Relaxed surfaces of CsTeNbO6 (Imma)

Miller indices refer to the conventional cell with roughly a = 7.3 Å, b = 7.3 Å, c = 10.3 Å. A slab's termination, or an adsorbate's site, needn't be the most stable one. Unless it was free, the lattice is the bulk crystal's, which may come from another functional.

A (101) slab (4 Cs, 4 Nb, 24 O and 4 Te atoms), relaxed in r2SCAN with the first 15 atoms held:
36
Lattice="7.2417 0 0 -3.6209 6.3531 0 0 0 28.7837" pbc="T T F"
Te 0 2.081 12.319
Te 3.621 2.081 12.319
Nb 1.81 5.257 12.319
O 4.029 0.261 12.697
O 6.834 0.261 12.697
O 5.431 2.668 12.737
O 0.408 2.319 14.162
O 3.213 2.319 14.162
O 1.81 4.714 14.193
Cs -1.81 5.273 14.591
Nb 1.81 3.121 15.32
Cs 5.431 0.969 16.049
O 1.81 1.528 16.447
O 0.408 3.922 16.478
O 3.213 3.922 16.478
O 5.431 1.055 7.856
Nb 5.431 1.009 9.578
Cs -1.81 5.224 10.232
O 1.81 5.654 10.308
O -0.322 1.89 10.403
O 3.943 1.89 10.403
O 1.81 1.473 11.896
O 0.392 3.92 11.938
O 3.229 3.92 11.938
O -1.81 3.525 17.841
O -3.17 5.962 17.985
O -0.451 5.962 17.985
Nb 1.81 0.963 18.171
Te -0.023 4.111 18.447
Te 3.644 4.111 18.447
O 1.81 4.747 18.566
O 0.414 2.219 18.68
O 3.206 2.219 18.68
O -0.333 4.404 20.198
O 3.953 4.404 20.198
Cs 5.431 0.707 20.547

A (013) slab (8 Cs, 8 Nb, 48 O and 8 Te atoms), relaxed in r2SCAN with the first 28 atoms held:
72
Lattice="7.368 0 0 3.684 12.0327 0 0 0 28.8402" pbc="T T F"
O 3.684 4.067 12.523
O 6.005 5.626 12.512
O 8.732 5.626 12.512
Cs 3.684 11.981 12.748
O 7.368 7.862 12.977
Nb 1.842 3.79 13.104
Nb 5.526 3.79 13.104
Te 7.368 9.806 13.104
O 7.368 11.751 13.232
Cs 3.684 7.631 13.46
O 2.321 1.954 13.697
O 5.047 1.954 13.697
O 7.368 3.513 13.686
O 6.005 9.631 14.42
O 8.732 9.631 14.42
Te 3.684 1.042 14.662
O 2.321 4.487 14.903
O 5.047 4.487 14.903
O 2.321 0.131 15.627
O 5.047 0.131 15.627
O 3.684 10.604 15.638
Cs 7.368 6.486 15.863
O 3.684 2.366 16.092
Te 3.684 4.311 16.219
Nb 5.526 10.327 16.219
Nb 9.21 10.327 16.219
O 3.684 6.256 16.347
Cs 7.368 2.136 16.576
O 9.456 8.378 8.016
Te 7.298 0.066 8.56
O 1.294 3.168 8.674
O 5.992 3.157 8.688
O 9.526 11.095 9.138
O 7.135 9.438 9.224
O 5.048 11.067 9.164
Cs 3.492 5.391 9.339
Nb 9.056 9.091 9.525
Te 7.335 3.242 9.969
O 7.326 1.182 10.071
O 7.319 5.196 10.115
O 3.658 8.963 10.165
Nb 5.493 9.303 10.172
Cs 3.699 1.093 10.407
O 8.694 7.414 10.538
O 5.922 7.476 10.654
O 1.339 3.085 11.32
O 5.994 3.067 11.334
Te 7.364 6.521 11.53
O 8.562 9.996 11.698
O 5.821 10.02 11.86
O 7.369 10.049 16.828
O 5.017 8.546 16.871
O 9.725 8.553 16.889
O 2.292 4.115 17.528
O 5.079 4.117 17.524
Te 3.69 7.528 17.855
O 5 11.15 18
O 9.741 11.167 18
O 2.27 6.673 18.724
O 5.116 6.672 18.715
Nb 1.887 4.631 19.348
Nb 5.494 4.628 19.343
O 3.7 8.877 19.3
Te 3.681 10.76 19.347
O 7.374 5.257 19.5
Cs 7.373 8.625 19.646
Cs 3.685 0.857 19.664
O 5.792 3.012 19.932
O 1.595 3.021 19.955
O 3.694 4.794 20.095
O 5.002 11.113 20.573
O 9.708 11.064 20.569

A (011) slab (8 Cs, 8 Nb, 48 O and 8 Te atoms), relaxed in r2SCAN with the first 30 atoms held:
72
Lattice="7.3125 0 0 0.1115 12.7293 0 0 0 28.5551" pbc="T T F"
Te 0 0 12.227
Nb 3.656 0 12.227
Nb 5.512 3.182 12.227
Nb 0.056 6.365 12.227
Te 3.712 6.365 12.227
Nb 1.912 9.547 12.227
O 1.783 0.539 12.617
O 4.121 4.548 12.617
O 6.896 4.508 12.596
O 5.495 6.903 12.617
O 0.521 10.912 12.617
O 3.296 10.872 12.596
O 6.927 0.225 14.124
O 4.14 0.272 14.136
O 5.514 2.627 14.136
O 0.54 6.636 14.136
O 3.326 6.59 14.124
O 1.914 8.992 14.136
Cs 1.849 3.186 14.431
Cs 5.561 9.551 14.431
Te 5.52 1.046 15.194
Te 1.919 7.41 15.194
Cs 5.589 5.27 15.957
Cs 1.989 11.635 15.957
O 6.899 1.82 16.252
O 4.113 1.866 16.264
O 1.925 5.829 16.252
O 0.512 8.231 16.264
O 3.298 8.184 16.252
O 5.637 12.193 16.252
O 1.863 11.609 7.606
O 4.678 5.739 7.891
O 7.221 4.584 8.429
Cs 1.991 6.852 8.389
Te 5.735 5.225 9.265
Te 1.93 11.654 9.389
Cs 1.939 3.156 10.102
O 1.936 9.954 10.123
O 0.46 12.488 10.228
O 3.392 12.489 10.15
O 5.368 3.678 10.285
O 6.819 6.415 10.288
Cs 5.57 9.393 10.3
O 4.155 6.12 10.369
O 6.919 1.807 11.793
O 1.909 5.851 11.786
O 3.288 8.214 11.826
O 5.635 12.156 11.812
O 4.118 1.818 11.865
O 0.531 8.275 11.868
O 5.625 7.991 17.594
O 7.018 10.338 17.598
O 3.26 3.846 17.838
O 0.437 3.927 18.039
O 1.894 1.543 18.098
Te 3.7 2.036 18.098
Nb 3.747 8.422 18.099
Nb 5.693 11.648 18.107
Te 0.087 8.508 18.196
O 4.05 0.212 18.437
O 1.944 9.065 18.396
Nb 1.842 5.234 18.476
O 0.511 6.673 18.505
O 4.479 10.225 18.595
Nb 0.018 2.135 18.69
O 3.423 6.75 18.747
O 6.751 0.127 18.837
O 5.302 2.584 18.873
O 6.863 8.782 19.915
O 1.931 4.913 20.168
O 0.305 2.42 20.345
Cs 5.963 5.447 20.598

A (301) slab (20 Cs, 20 Nb, 120 O and 20 Te atoms), relaxed in r2SCAN with the first 72 atoms held:
180
Lattice="7.2417 0 0 0 31.9176 0 0 0 28.1951" pbc="T T F"
O 1.81 3.484 11.898
O 5.431 19.443 11.898
Te 0 4.186 12.065
Te 3.621 4.186 12.065
Nb 5.431 12.165 12.065
Te 0 20.144 12.065
Te 3.621 20.144 12.065
Nb 1.81 28.124 12.065
O 5.431 4.887 12.231
O 1.81 20.846 12.231
O 1.81 7.33 12.811
O 4.029 13.343 12.836
O 6.834 13.343 12.836
O 5.431 23.289 12.811
O 0.408 29.302 12.836
O 3.213 29.302 12.836
Cs 5.431 7.998 12.969
Cs 1.81 23.957 12.969
O 4.029 2.642 13.1
O 6.834 2.642 13.1
O 0.408 18.6 13.1
O 3.213 18.6 13.1
Nb 5.431 1.242 13.26
Nb 1.81 17.201 13.26
O 0.408 15.802 13.419
O 3.213 15.802 13.419
O 4.029 31.761 13.419
O 6.834 31.761 13.419
Cs 1.81 10.445 13.55
Cs 5.431 26.404 13.55
O 0.408 5.1 13.683
O 3.213 5.1 13.683
O 5.431 11.113 13.708
O 4.029 21.059 13.683
O 6.834 21.059 13.683
O 1.81 27.072 13.708
O 1.81 13.556 14.288
O 5.431 29.515 14.288
Nb 1.81 6.279 14.454
Te 0 14.258 14.454
Te 3.621 14.258 14.454
Nb 5.431 22.237 14.454
Te 0 30.217 14.454
Te 3.621 30.217 14.454
O 5.431 14.96 14.621
O 1.81 30.918 14.621
O 5.431 1.444 15.201
O 0.408 7.457 15.226
O 3.213 7.457 15.226
O 1.81 17.403 15.201
O 4.029 23.416 15.226
O 6.834 23.416 15.226
Cs 1.81 2.112 15.359
Cs 5.431 18.071 15.359
O 4.029 12.714 15.489
O 6.834 12.714 15.489
O 0.408 28.673 15.489
O 3.213 28.673 15.489
Nb 5.431 11.315 15.649
Nb 1.81 27.273 15.649
O 4.029 9.915 15.809
O 6.834 9.915 15.809
O 0.408 25.874 15.809
O 3.213 25.874 15.809
Cs 5.431 4.559 15.94
Cs 1.81 20.517 15.94
O 1.81 5.227 16.098
O 0.408 15.172 16.073
O 3.213 15.172 16.073
O 5.431 21.185 16.098
O 4.029 31.131 16.073
O 6.834 31.131 16.073
O 5.375 13.205 7.357
O 1.755 29.164 7.357
Cs 0.819 14.147 8.149
Cs 4.44 30.106 8.148
O 6.263 1.837 8.341
O 3.746 10.732 8.309
O 2.643 17.795 8.342
O 0.125 26.691 8.309
Cs 1.62 3.002 8.407
Cs 5.241 18.961 8.407
O 6.543 11.006 8.518
O 2.922 26.964 8.519
Nb 4.701 12.484 8.834
Nb 1.081 28.443 8.834
Cs 5.483 6.087 9.037
Cs 1.862 22.046 9.038
O 3.721 1.048 9.075
O 0.101 17.007 9.074
O 2.81 7.963 9.231
O 3.393 13.653 9.155
O 6.431 23.922 9.231
O 7.014 29.612 9.155
Nb 5.165 1.912 9.773
Te 3.411 9.714 9.839
O 1.604 10.507 9.794
Nb 1.544 17.871 9.773
Te 7.032 25.673 9.839
O 5.224 26.465 9.794
O 5.24 8.987 9.865
Te 7.015 9.917 9.887
O 1.619 24.946 9.865
Te 3.394 25.876 9.887
O 0.292 8.152 10.214
O 3.913 24.11 10.213
O 3.993 3.462 10.348
O 0.372 19.421 10.348
O 5.849 13.026 10.369
O 2.228 28.985 10.369
O 6.775 3.351 10.457
O 3.154 19.311 10.457
Nb 1.939 7.179 10.946
O 4.072 11.221 10.891
Nb 5.559 23.138 10.946
O 0.451 27.18 10.891
O 0.547 5.755 11.02
O 3.276 5.823 11.044
O 4.168 21.714 11.02
O 6.896 21.782 11.044
Cs 1.567 0.028 11.174
Cs 5.188 15.986 11.174
O 5.576 0.89 11.286
O 1.955 16.849 11.286
O 2.982 8.869 11.48
O 6.603 24.828 11.48
O 6.74 10.611 11.573
O 3.12 26.57 11.573
O 5.426 7.634 16.62
O 1.805 23.593 16.62
Te 3.619 8.349 16.877
Te 7.217 8.363 16.867
Te 3.596 24.322 16.867
Te 7.24 24.308 16.877
O 1.797 9.031 16.997
O 5.418 24.989 16.998
Nb 5.455 0.173 17.068
Nb 1.834 16.132 17.068
O 0.517 3.761 17.333
O 4.138 19.72 17.333
O 5.381 11.671 17.596
O 1.761 27.63 17.596
O 6.877 1.362 17.894
O 4.007 1.511 17.87
O 0.389 6.741 17.856
O 3.133 6.756 17.886
O 3.256 17.321 17.895
O 0.386 17.47 17.869
O 4.009 22.7 17.856
O 6.754 22.714 17.886
Nb 1.741 5.415 17.973
Nb 5.362 21.374 17.973
Cs 1.897 11.946 18.189
Cs 5.518 27.905 18.189
O 3.364 4.088 18.349
Cs 5.51 14.692 18.294
O 6.984 20.046 18.348
Cs 1.889 30.651 18.294
O 1.714 15.04 18.434
O 5.335 30.999 18.434
O 4.075 9.22 18.459
O 6.841 9.234 18.481
O 0.454 25.178 18.459
O 3.22 25.193 18.481
Te 0.201 2.856 18.907
Te 3.822 18.815 18.907
Nb 5.527 10.627 19.158
Nb 1.906 26.586 19.157
Te 3.718 2.575 19.365
Te 0.097 18.534 19.364
O 1.695 1.883 19.497
O 5.316 17.842 19.497
O 0.982 4.51 19.601
O 4.603 20.469 19.601
O 5.807 3.071 19.756
O 2.186 19.03 19.756
O 6.726 11.561 20.121
O 3.104 27.52 20.123
O 4.1 11.038 20.225
O 0.478 26.996 20.223
